Relaxed crystal structures

FeSi22O44(PO4) (P1), relaxed in r2SCAN:
{"group": "P1", "cell": {"a": 9.889, "b": 9.924, "c": 10.849, "alpha": 90.01, "beta": 89.96, "gamma": 120.8}, "sites": [["Fe", "1a", 0.2829, 0.2838, -0.0046], ["P", "1a", 1.0029, 0.2393, 0.1724], ["Si", "1a", 0.2357, 0.0011, 0.3315], ["Si", "1a", 0.731, 0, 0.3348], ["Si", "1a", 0.2348, 0.5021, 0.3333], ["Si", "1a", 0.7395, 0.4977, 0.3383], ["Si", "1a", 0.2282, 1.0014, 0.8289], ["Si", "1a", 0.7387, -0.002, 0.8332], ["Si", "1a", 0.2363, 0.517, 0.832], ["Si", "1a", 0.7336, 0.4893, 0.8368], ["Si", "1a", 0.5113, 0.2346, 0.1701], ["Si", "1a", -0.0015, 0.7347, 0.1667], ["Si", "1a", 0.494, 0.7378, 0.1594], ["Si", "1a", 0.0057, 0.2407, 0.6703], ["Si", "1a", 0.4964, 0.2301, 0.6668], ["Si", "1a", -0.005, 0.7281, 0.6675], ["Si", "1a", 0.4992, 0.7423, 0.6619], ["Si", "1a", 0.7698, 0.262, 0.0062], ["Si", "1a", 0.2632, 0.7758, -0.0055], ["Si", "1a", 0.7596, 0.7566, -0.0014], ["Si", "1a", 0.2692, 0.2675, 0.4998], ["Si", "1a", 0.7685, 0.2671, 0.5043], ["Si", "1a", 0.2628, 0.7661, 0.4994], ["Si", "1a", 0.7656, 0.7646, 0.4982], ["O", "1a", 0.1289, 0.2111, 0.1282], ["O", "1a", 0.1971, 0.1357, 0.8743], ["O", "1a", 0.3066, 0.4697, 0.9447], ["O", "1a", 0.4634, 0.3067, 0.0599], ["O", "1a", 0.0625, 0.3645, 0.2763], ["O", "1a", 0.5774, 0.3552, 0.2858], ["O", "1a", 0.0711, 0.8673, 0.273], ["O", "1a", 0.5733, 0.8692, 0.268], ["O", "1a", 0.074, 0.3706, 0.7784], ["O", "1a", 0.5696, 0.3521, 0.7806], ["O", "1a", 0.0662, 0.8546, 0.7769], ["O", "1a", 0.574, 0.8712, 0.7708], ["O", "1a", 0.6492, 0.2034, 0.1205], ["O", "1a", 0.132, 0.7102, 0.1034], ["O", "1a", 0.6253, 0.7058, 0.1028], ["O", "1a", 0.138, 0.2152, 0.6063], ["O", "1a", 0.6327, 0.2064, 0.6076], ["O", "1a", 0.1301, 0.7048, 0.6054], ["O", "1a", 0.6316, 0.7131, 0.6024], ["O", "1a", 0.2954, 0.4253, 0.4328], ["O", "1a", 0.8038, 0.431, 0.445], ["O", "1a", 0.2912, 0.9251, 0.4369], ["O", "1a", 0.7971, 0.9248, 0.4316], ["O", "1a", 0.7995, 0.4213, 0.9429], ["O", "1a", 0.2926, 0.9404, 0.9415], ["O", "1a", 0.7931, 0.9171, 0.9346], ["O", "1a", 0.3666, 0.072, 0.2237], ["O", "1a", 0.8653, 0.086, 0.2251], ["O", "1a", 0.3568, 0.5768, 0.221], ["O", "1a", 0.8682, 0.5708, 0.2285], ["O", "1a", 0.3575, 0.0637, 0.7175], ["O", "1a", 0.8701, 0.0759, 0.7266], ["O", "1a", 0.3586, 0.5807, 0.7167], ["O", "1a", 0.8598, 0.5632, 0.7251], ["O", "1a", 0.2097, 0.1331, 0.3953], ["O", "1a", 0.7087, 0.1331, 0.398], ["O", "1a", 0.2028, 0.6294, 0.3956], ["O", "1a", 0.7075, 0.6294, 0.3945], ["O", "1a", 0.7162, 0.1293, 0.9024], ["O", "1a", 0.2033, 0.6524, 0.8811], ["O", "1a", 0.7045, 0.6211, 0.8961], ["O", "1a", 0.9393, 0.2972, 0.0674], ["O", "1a", 0.4245, 0.8011, 0.0549], ["O", "1a", 0.9198, 0.7891, 0.0632], ["O", "1a", 0.4313, 0.2993, 0.5618], ["O", "1a", 0.9302, 0.2956, 0.5631], ["O", "1a", 0.4299, 0.803, 0.5545], ["O", "1a", 0.9242, 0.7907, 0.5619]]}

FeSi22O44(PO4) (P1), relaxed in PBE0:
{"group": "P1", "cell": {"a": 10.016, "b": 10.044, "c": 10.951, "alpha": 89.99, "beta": 89.98, "gamma": 120.71}, "sites": [["Fe", "1a", 0.2773, 0.2784, 0.9957], ["P", "1a", 0.0024, 0.2428, 0.173], ["Si", "1a", 0.2396, 0.0015, 0.3318], ["Si", "1a", 0.7339, -0.001, 0.3342], ["Si", "1a", 0.2381, 0.5012, 0.334], ["Si", "1a", 0.7454, 0.4992, 0.3386], ["Si", "1a", 0.2324, 0.0012, 0.8284], ["Si", "1a", 0.7441, 0.9978, 0.8334], ["Si", "1a", 0.2404, 0.5187, 0.8324], ["Si", "1a", 0.735, 0.4868, 0.8369], ["Si", "1a", 0.5126, 0.2385, 0.1707], ["Si", "1a", 0.999, 0.74, 0.1664], ["Si", "1a", 0.4931, 0.7403, 0.1598], ["Si", "1a", 0.0065, 0.2449, 0.67], ["Si", "1a", 0.4954, 0.2323, 0.666], ["Si", "1a", 0.9929, 0.7306, 0.6683], ["Si", "1a", 0.4998, 0.748, 0.662], ["Si", "1a", 0.7672, 0.2575, 0.0069], ["Si", "1a", 0.2599, 0.7736, 0.9943], ["Si", "1a", 0.7535, 0.75, 0.9987], ["Si", "1a", 0.2657, 0.2639, 0.4998], ["Si", "1a", 0.7635, 0.2614, 0.5036], ["Si", "1a", 0.2558, 0.76, 0.5001], ["Si", "1a", 0.7624, 0.7624, 0.4984], ["O", "1a", 0.1219, 0.2112, 0.1239], ["O", "1a", 0.1996, 0.1305, 0.8774], ["O", "1a", 0.2996, 0.4602, 0.9429], ["O", "1a", 0.4527, 0.3003, 0.0637], ["O", "1a", 0.0697, 0.3696, 0.2726], ["O", "1a", 0.5877, 0.366, 0.2786], ["O", "1a", 0.0807, 0.8782, 0.2648], ["O", "1a", 0.5811, 0.8742, 0.2628], ["O", "1a", 0.0836, 0.3808, 0.77], ["O", "1a", 0.5753, 0.3556, 0.7758], ["O", "1a", 0.0743, 0.8581, 0.7733], ["O", "1a", 0.585, 0.8827, 0.763], ["O", "1a", 0.6453, 0.2056, 0.117], ["O", "1a", 0.1248, 0.7129, 0.097], ["O", "1a", 0.617, 0.7058, 0.0967], ["O", "1a", 0.1322, 0.2172, 0.6008], ["O", "1a", 0.6254, 0.2073, 0.6011], ["O", "1a", 0.1189, 0.7027, 0.5994], ["O", "1a", 0.6243, 0.7166, 0.5948], ["O", "1a", 0.2942, 0.4169, 0.4273], ["O", "1a", 0.8024, 0.4214, 0.4393], ["O", "1a", 0.2848, 0.9136, 0.4316], ["O", "1a", 0.7965, 0.9175, 0.4253], ["O", "1a", 0.7965, 0.4103, 0.9367], ["O", "1a", 0.2939, 0.9359, 0.9376], ["O", "1a", 0.7896, 0.904, 0.9264], ["O", "1a", 0.3769, 0.0808, 0.2326], ["O", "1a", 0.87, 0.094, 0.2302], ["O", "1a", 0.3624, 0.584, 0.2268], ["O", "1a", 0.879, 0.5816, 0.236], ["O", "1a", 0.3623, 0.069, 0.7202], ["O", "1a", 0.8808, 0.0858, 0.735], ["O", "1a", 0.3702, 0.5909, 0.7252], ["O", "1a", 0.8628, 0.5699, 0.73], ["O", "1a", 0.2114, 0.1269, 0.4009], ["O", "1a", 0.7079, 0.1244, 0.4029], ["O", "1a", 0.2036, 0.621, 0.4021], ["O", "1a", 0.7116, 0.6243, 0.4012], ["O", "1a", 0.7195, 0.1202, 0.9111], ["O", "1a", 0.2058, 0.6496, 0.8843], ["O", "1a", 0.7033, 0.6103, 0.9038], ["O", "1a", 0.9336, 0.2981, 0.0727], ["O", "1a", 0.4153, 0.7979, 0.0605], ["O", "1a", 0.9088, 0.7859, 0.0695], ["O", "1a", 0.4236, 0.298, 0.5664], ["O", "1a", 0.9198, 0.2902, 0.5681], ["O", "1a", 0.4182, 0.8006, 0.5615], ["O", "1a", 0.9153, 0.7913, 0.5697]]}

GdSi23O47F (P1), relaxed in r2SCAN:
{"group": "P1", "cell": {"a": 10.101, "b": 9.942, "c": 10.886, "alpha": 90.74, "beta": 89.48, "gamma": 120.96}, "sites": [["Gd", "1a", 0.4031, 0.4037, 0.9337], ["F", "1a", 0.1139, 0.1879, 0.1088], ["Si", "1a", 0.995, 0.2256, 0.1714], ["Si", "1a", 0.2408, -0.0053, 0.3336], ["Si", "1a", 0.7235, -0.0068, 0.3302], ["Si", "1a", 0.238, 0.4938, 0.334], ["Si", "1a", 0.7449, 0.4916, 0.3437], ["Si", "1a", 0.2421, 1.0289, 0.8215], ["Si", "1a", 0.7564, 1.0092, 0.8294], ["Si", "1a", 0.216, 0.5371, 0.8375], ["Si", "1a", 0.7465, 0.4945, 0.8399], ["Si", "1a", 0.5104, 0.2341, 0.1771], ["Si", "1a", 0.9824, 0.7358, 0.1714], ["Si", "1a", 0.4706, 0.7444, 0.1528], ["Si", "1a", 0.0172, 0.2574, 0.663], ["Si", "1a", 0.5065, 0.2331, 0.6649], ["Si", "1a", 0.9935, 0.7499, 0.6677], ["Si", "1a", 0.4953, 0.7361, 0.6715], ["Si", "1a", 0.7675, 0.2573, 0.0084], ["Si", "1a", 0.2463, 0.7964, 0.9895], ["Si", "1a", 0.7447, 0.7589, 1.0024], ["Si", "1a", 0.2817, 0.2727, 0.4998], ["Si", "1a", 0.7717, 0.2638, 0.4986], ["Si", "1a", 0.2529, 0.7555, 0.503], ["Si", "1a", 0.7446, 0.7529, 0.5015], ["O", "1a", 0.2433, 0.1857, 0.849], ["O", "1a", 0.2336, 0.4693, 0.9624], ["O", "1a", 0.467, 0.3281, 0.0873], ["O", "1a", 0.0784, 0.3516, 0.2801], ["O", "1a", 0.5872, 0.3395, 0.3005], ["O", "1a", 0.0741, 0.8647, 0.2779], ["O", "1a", 0.5673, 0.8725, 0.2581], ["O", "1a", 0.0793, 0.4123, 0.7486], ["O", "1a", 0.5808, 0.3623, 0.78], ["O", "1a", 0.0785, 0.8877, 0.768], ["O", "1a", 0.6035, 0.8877, 0.7549], ["O", "1a", 0.635, 0.1979, 0.1115], ["O", "1a", 0.0994, 0.7184, 0.0812], ["O", "1a", 0.5814, 0.7033, 0.0702], ["O", "1a", 0.1532, 0.2385, 0.6033], ["O", "1a", 0.6437, 0.2161, 0.6062], ["O", "1a", 0.1116, 0.7162, 0.5938], ["O", "1a", 0.6016, 0.684, 0.5978], ["O", "1a", 0.3179, 0.4269, 0.4235], ["O", "1a", 0.8176, 0.4344, 0.4479], ["O", "1a", 0.3005, 0.9131, 0.4284], ["O", "1a", 0.7616, 0.9061, 0.4367], ["O", "1a", 0.8013, 0.4176, 0.9412], ["O", "1a", 0.2845, 0.9663, 0.9445], ["O", "1a", 0.8, 0.9154, 0.9259], ["O", "1a", 0.3643, 0.0696, 0.2236], ["O", "1a", 0.8616, 0.0638, 0.2303], ["O", "1a", 0.3506, 0.5842, 0.2202], ["O", "1a", 0.867, 0.5668, 0.2314], ["O", "1a", 0.3761, 0.0658, 0.7174], ["O", "1a", 0.9012, 0.1021, 0.7389], ["O", "1a", 0.3802, 0.5909, 0.7605], ["O", "1a", 0.8722, 0.5875, 0.7365], ["O", "1a", 0.2189, 0.1244, 0.4069], ["O", "1a", 0.7036, 0.1305, 0.3917], ["O", "1a", 0.1993, 0.6103, 0.4086], ["O", "1a", 0.7103, 0.6221, 0.3979], ["O", "1a", 0.7157, 0.1255, 0.9018], ["O", "1a", 0.2032, 0.6906, 0.8641], ["O", "1a", 0.6957, 0.6087, 0.9093], ["O", "1a", 0.9244, 0.2881, 0.0711], ["O", "1a", 0.392, 0.8091, 0.0613], ["O", "1a", 0.8792, 0.7864, 0.0934], ["O", "1a", 0.4373, 0.3025, 0.5675], ["O", "1a", 0.9247, 0.2763, 0.5516], ["O", "1a", 0.3998, 0.7791, 0.579], ["O", "1a", 0.9004, 0.7972, 0.5745]]}

FeSi22O44(AsO4) (P1), relaxed in r2SCAN:
{"group": "P1", "cell": {"a": 9.906, "b": 9.922, "c": 10.874, "alpha": 90.12, "beta": 89.79, "gamma": 120.7}, "sites": [["Fe", "1a", 0.2928, 0.2865, 0.9924], ["As", "1a", 0.0051, 0.2333, 0.1711], ["Si", "1a", 0.2396, 0.0043, 0.3304], ["Si", "1a", 0.7232, -0.0077, 0.3354], ["Si", "1a", 0.2355, 0.5025, 0.3371], ["Si", "1a", 0.7416, 0.4979, 0.3392], ["Si", "1a", 0.231, 0.0019, 0.8279], ["Si", "1a", 0.7379, 0.9973, 0.8337], ["Si", "1a", 0.2342, 0.5151, 0.8321], ["Si", "1a", 0.7329, 0.4914, 0.8359], ["Si", "1a", 0.5168, 0.236, 0.1696], ["Si", "1a", 0.9987, 0.7371, 0.1672], ["Si", "1a", 0.4884, 0.7334, 0.161], ["Si", "1a", 0.0049, 0.2384, 0.6702], ["Si", "1a", 0.4977, 0.2301, 0.6662], ["Si", "1a", 0.9952, 0.7306, 0.6675], ["Si", "1a", 0.4978, 0.7411, 0.6633], ["Si", "1a", 0.7706, 0.2633, 0.0026], ["Si", "1a", 0.2617, 0.7748, 0.9943], ["Si", "1a", 0.7571, 0.757, 1.0005], ["Si", "1a", 0.2704, 0.2683, 0.5003], ["Si", "1a", 0.7688, 0.2649, 0.5029], ["Si", "1a", 0.2652, 0.77, 0.5005], ["Si", "1a", 0.7629, 0.7624, 0.5003], ["O", "1a", 0.146, 0.2024, 0.1297], ["O", "1a", 0.2027, 0.1385, 0.8723], ["O", "1a", 0.3043, 0.4677, 0.9446], ["O", "1a", 0.4717, 0.3078, 0.0576], ["O", "1a", 0.059, 0.3642, 0.2884], ["O", "1a", 0.5809, 0.3566, 0.2848], ["O", "1a", 0.0754, 0.8713, 0.2719], ["O", "1a", 0.5625, 0.8602, 0.2732], ["O", "1a", 0.0732, 0.3695, 0.7771], ["O", "1a", 0.5703, 0.3542, 0.7785], ["O", "1a", 0.068, 0.857, 0.7766], ["O", "1a", 0.5742, 0.8691, 0.7722], ["O", "1a", 0.656, 0.2059, 0.1208], ["O", "1a", 0.1294, 0.7108, 0.1017], ["O", "1a", 0.6215, 0.7046, 0.1038], ["O", "1a", 0.1376, 0.2136, 0.6056], ["O", "1a", 0.6331, 0.206, 0.6061], ["O", "1a", 0.1299, 0.7078, 0.6043], ["O", "1a", 0.6281, 0.709, 0.6037], ["O", "1a", 0.2992, 0.4285, 0.4361], ["O", "1a", 0.8054, 0.4294, 0.4444], ["O", "1a", 0.2937, 0.9285, 0.4368], ["O", "1a", 0.7905, 0.921, 0.4342], ["O", "1a", 0.7975, 0.422, 0.9408], ["O", "1a", 0.2933, 0.9398, 0.9406], ["O", "1a", 0.7913, 0.9183, 0.9373], ["O", "1a", 0.3716, 0.0742, 0.2235], ["O", "1a", 0.8503, 0.0629, 0.2197], ["O", "1a", 0.3508, 0.5705, 0.22], ["O", "1a", 0.8712, 0.5739, 0.2308], ["O", "1a", 0.3608, 0.0633, 0.7173], ["O", "1a", 0.8707, 0.0741, 0.7281], ["O", "1a", 0.3568, 0.5798, 0.7173], ["O", "1a", 0.86, 0.5663, 0.7252], ["O", "1a", 0.2129, 0.1364, 0.3938], ["O", "1a", 0.709, 0.132, 0.3956], ["O", "1a", 0.2081, 0.6339, 0.3971], ["O", "1a", 0.7077, 0.6275, 0.397], ["O", "1a", 0.7126, 0.129, 0.8997], ["O", "1a", 0.2019, 0.6509, 0.8815], ["O", "1a", 0.7038, 0.6227, 0.8968], ["O", "1a", 0.9453, 0.3029, 0.0541], ["O", "1a", 0.4209, 0.7985, 0.0567], ["O", "1a", 0.9163, 0.7894, 0.0659], ["O", "1a", 0.4311, 0.298, 0.562], ["O", "1a", 0.9284, 0.2912, 0.563], ["O", "1a", 0.4303, 0.8057, 0.5578], ["O", "1a", 0.9228, 0.7928, 0.5635]]}

FeVSi22O48 (P1), relaxed in r2SCAN:
{"group": "P1", "cell": {"a": 9.933, "b": 9.926, "c": 10.903, "alpha": 90.23, "beta": 89.71, "gamma": 120.39}, "sites": [["Fe", "1a", 0.2939, 0.2867, 0.9903], ["V", "1a", 0.001, 0.2297, 0.171], ["Si", "1a", 0.2407, 0.0063, 0.3307], ["Si", "1a", 0.7193, -0.0123, 0.3383], ["Si", "1a", 0.2412, 0.506, 0.3385], ["Si", "1a", 0.7432, 0.4976, 0.3388], ["Si", "1a", 0.2338, 0.0018, 0.8273], ["Si", "1a", 0.737, 0.9973, 0.8322], ["Si", "1a", 0.2306, 0.5132, 0.8317], ["Si", "1a", 0.7332, 0.4948, 0.8349], ["Si", "1a", 0.5166, 0.2358, 0.1692], ["Si", "1a", 0.9989, 0.74, 0.1678], ["Si", "1a", 0.4889, 0.734, 0.1615], ["Si", "1a", 0.0037, 0.2367, 0.6696], ["Si", "1a", 0.4993, 0.2327, 0.6664], ["Si", "1a", 0.9956, 0.7314, 0.667], ["Si", "1a", 0.4952, 0.7385, 0.664], ["Si", "1a", 0.7659, 0.2611, -0.0022], ["Si", "1a", 0.2594, 0.7726, 0.9949], ["Si", "1a", 0.7587, 0.761, 1.0006], ["Si", "1a", 0.27, 0.2688, 0.5009], ["Si", "1a", 0.7688, 0.2643, 0.5023], ["Si", "1a", 0.2667, 0.7726, 0.5005], ["Si", "1a", 0.7573, 0.7566, 0.5031], ["O", "1a", 0.1416, 0.2024, 0.1236], ["O", "1a", 0.2044, 0.1378, 0.8723], ["O", "1a", 0.3017, 0.4655, 0.9431], ["O", "1a", 0.4693, 0.3098, 0.0604], ["O", "1a", 0.0706, 0.3697, 0.2859], ["O", "1a", 0.5848, 0.3564, 0.2837], ["O", "1a", 0.0776, 0.8744, 0.2717], ["O", "1a", 0.5599, 0.8616, 0.2727], ["O", "1a", 0.0716, 0.3682, 0.776], ["O", "1a", 0.5713, 0.3604, 0.7761], ["O", "1a", 0.0724, 0.8599, 0.7738], ["O", "1a", 0.5754, 0.8663, 0.772], ["O", "1a", 0.651, 0.2024, 0.1157], ["O", "1a", 0.1279, 0.7119, 0.1018], ["O", "1a", 0.6235, 0.7084, 0.1033], ["O", "1a", 0.1367, 0.2124, 0.6054], ["O", "1a", 0.6352, 0.2099, 0.606], ["O", "1a", 0.1286, 0.7082, 0.6014], ["O", "1a", 0.6213, 0.6999, 0.605], ["O", "1a", 0.3007, 0.4309, 0.4398], ["O", "1a", 0.8077, 0.4285, 0.4424], ["O", "1a", 0.294, 0.9312, 0.4379], ["O", "1a", 0.7798, 0.9141, 0.44], ["O", "1a", 0.7922, 0.4211, 0.9398], ["O", "1a", 0.293, 0.9375, 0.94], ["O", "1a", 0.7915, 0.922, 0.9379], ["O", "1a", 0.3721, 0.0759, 0.224], ["O", "1a", 0.853, 0.0562, 0.2291], ["O", "1a", 0.3582, 0.5712, 0.2228], ["O", "1a", 0.8724, 0.578, 0.2315], ["O", "1a", 0.3664, 0.0664, 0.7197], ["O", "1a", 0.8706, 0.0734, 0.7278], ["O", "1a", 0.3529, 0.5799, 0.7178], ["O", "1a", 0.863, 0.5687, 0.7267], ["O", "1a", 0.2142, 0.1397, 0.3924], ["O", "1a", 0.7071, 0.13, 0.3965], ["O", "1a", 0.215, 0.6398, 0.3956], ["O", "1a", 0.7062, 0.6241, 0.3988], ["O", "1a", 0.7068, 0.1284, 0.8935], ["O", "1a", 0.1978, 0.6479, 0.883], ["O", "1a", 0.7067, 0.6277, 0.8964], ["O", "1a", 0.9354, 0.2926, 0.0488], ["O", "1a", 0.4168, 0.794, 0.0574], ["O", "1a", 0.9167, 0.7928, 0.0668], ["O", "1a", 0.429, 0.2957, 0.5623], ["O", "1a", 0.9271, 0.2888, 0.5624], ["O", "1a", 0.4296, 0.8068, 0.5601], ["O", "1a", 0.9179, 0.7905, 0.5657]]}

FeSi23O47F (P1), relaxed in r2SCAN:
{"group": "P1", "cell": {"a": 9.913, "b": 9.935, "c": 10.877, "alpha": 90.26, "beta": 89.65, "gamma": 120.63}, "sites": [["Fe", "1a", 0.2987, 0.2906, 0.9827], ["F", "1a", 0.1268, 0.2049, 0.1213], ["Si", "1a", 0.9922, 0.2377, 0.1742], ["Si", "1a", 0.2376, 0.0035, 0.3319], ["Si", "1a", 0.728, -0.0043, 0.3348], ["Si", "1a", 0.2385, 0.5034, 0.3347], ["Si", "1a", 0.742, 0.4978, 0.3392], ["Si", "1a", 0.2305, -0.0014, 0.8271], ["Si", "1a", 0.7386, 0.9985, 0.8318], ["Si", "1a", 0.2314, 0.516, 0.8309], ["Si", "1a", 0.7324, 0.4917, 0.8359], ["Si", "1a", 0.5142, 0.2342, 0.1716], ["Si", "1a", 0.9984, 0.7386, 0.1673], ["Si", "1a", 0.493, 0.7378, 0.1613], ["Si", "1a", 0.0047, 0.2391, 0.6688], ["Si", "1a", 0.4979, 0.2323, 0.6666], ["Si", "1a", 0.9934, 0.7282, 0.6659], ["Si", "1a", 0.4968, 0.7415, 0.6627], ["Si", "1a", 0.7707, 0.2628, 0.0015], ["Si", "1a", 0.2618, 0.7746, 0.9957], ["Si", "1a", 0.7606, 0.7606, 0.999], ["Si", "1a", 0.2712, 0.2707, 0.4996], ["Si", "1a", 0.7696, 0.2665, 0.5029], ["Si", "1a", 0.2638, 0.7684, 0.4992], ["Si", "1a", 0.7608, 0.7612, 0.5002], ["O", "1a", 0.1991, 0.1333, 0.8737], ["O", "1a", 0.3023, 0.4679, 0.943], ["O", "1a", 0.4628, 0.3101, 0.0665], ["O", "1a", 0.0727, 0.3663, 0.2795], ["O", "1a", 0.5821, 0.3537, 0.2869], ["O", "1a", 0.0734, 0.8725, 0.2724], ["O", "1a", 0.5667, 0.8668, 0.2711], ["O", "1a", 0.072, 0.3692, 0.7768], ["O", "1a", 0.5671, 0.3558, 0.7801], ["O", "1a", 0.0688, 0.8549, 0.7748], ["O", "1a", 0.5747, 0.8696, 0.7713], ["O", "1a", 0.6482, 0.2031, 0.1154], ["O", "1a", 0.1309, 0.7132, 0.1038], ["O", "1a", 0.6265, 0.7102, 0.1027], ["O", "1a", 0.1386, 0.2152, 0.6054], ["O", "1a", 0.6358, 0.2115, 0.6076], ["O", "1a", 0.1271, 0.704, 0.6023], ["O", "1a", 0.6256, 0.707, 0.6035], ["O", "1a", 0.3011, 0.4312, 0.4369], ["O", "1a", 0.8082, 0.4309, 0.4432], ["O", "1a", 0.29, 0.9274, 0.4384], ["O", "1a", 0.7883, 0.9191, 0.435], ["O", "1a", 0.7951, 0.421, 0.9402], ["O", "1a", 0.2935, 0.9387, 0.9401], ["O", "1a", 0.7943, 0.9203, 0.9341], ["O", "1a", 0.3689, 0.0724, 0.2242], ["O", "1a", 0.8603, 0.073, 0.2269], ["O", "1a", 0.3607, 0.5747, 0.2217], ["O", "1a", 0.8693, 0.5755, 0.2293], ["O", "1a", 0.3618, 0.0653, 0.718], ["O", "1a", 0.8707, 0.0747, 0.7256], ["O", "1a", 0.3553, 0.5814, 0.7176], ["O", "1a", 0.8584, 0.5648, 0.7244], ["O", "1a", 0.2142, 0.1392, 0.3924], ["O", "1a", 0.7078, 0.1313, 0.3982], ["O", "1a", 0.2104, 0.6353, 0.3942], ["O", "1a", 0.7061, 0.6257, 0.3975], ["O", "1a", 0.7127, 0.13, 0.8968], ["O", "1a", 0.1989, 0.65, 0.8831], ["O", "1a", 0.7051, 0.6241, 0.8969], ["O", "1a", 0.9369, 0.296, 0.0585], ["O", "1a", 0.4209, 0.7974, 0.0562], ["O", "1a", 0.9199, 0.7926, 0.0639], ["O", "1a", 0.4306, 0.2981, 0.5621], ["O", "1a", 0.9296, 0.2933, 0.5623], ["O", "1a", 0.4285, 0.8057, 0.5581], ["O", "1a", 0.9204, 0.7909, 0.5637]]}
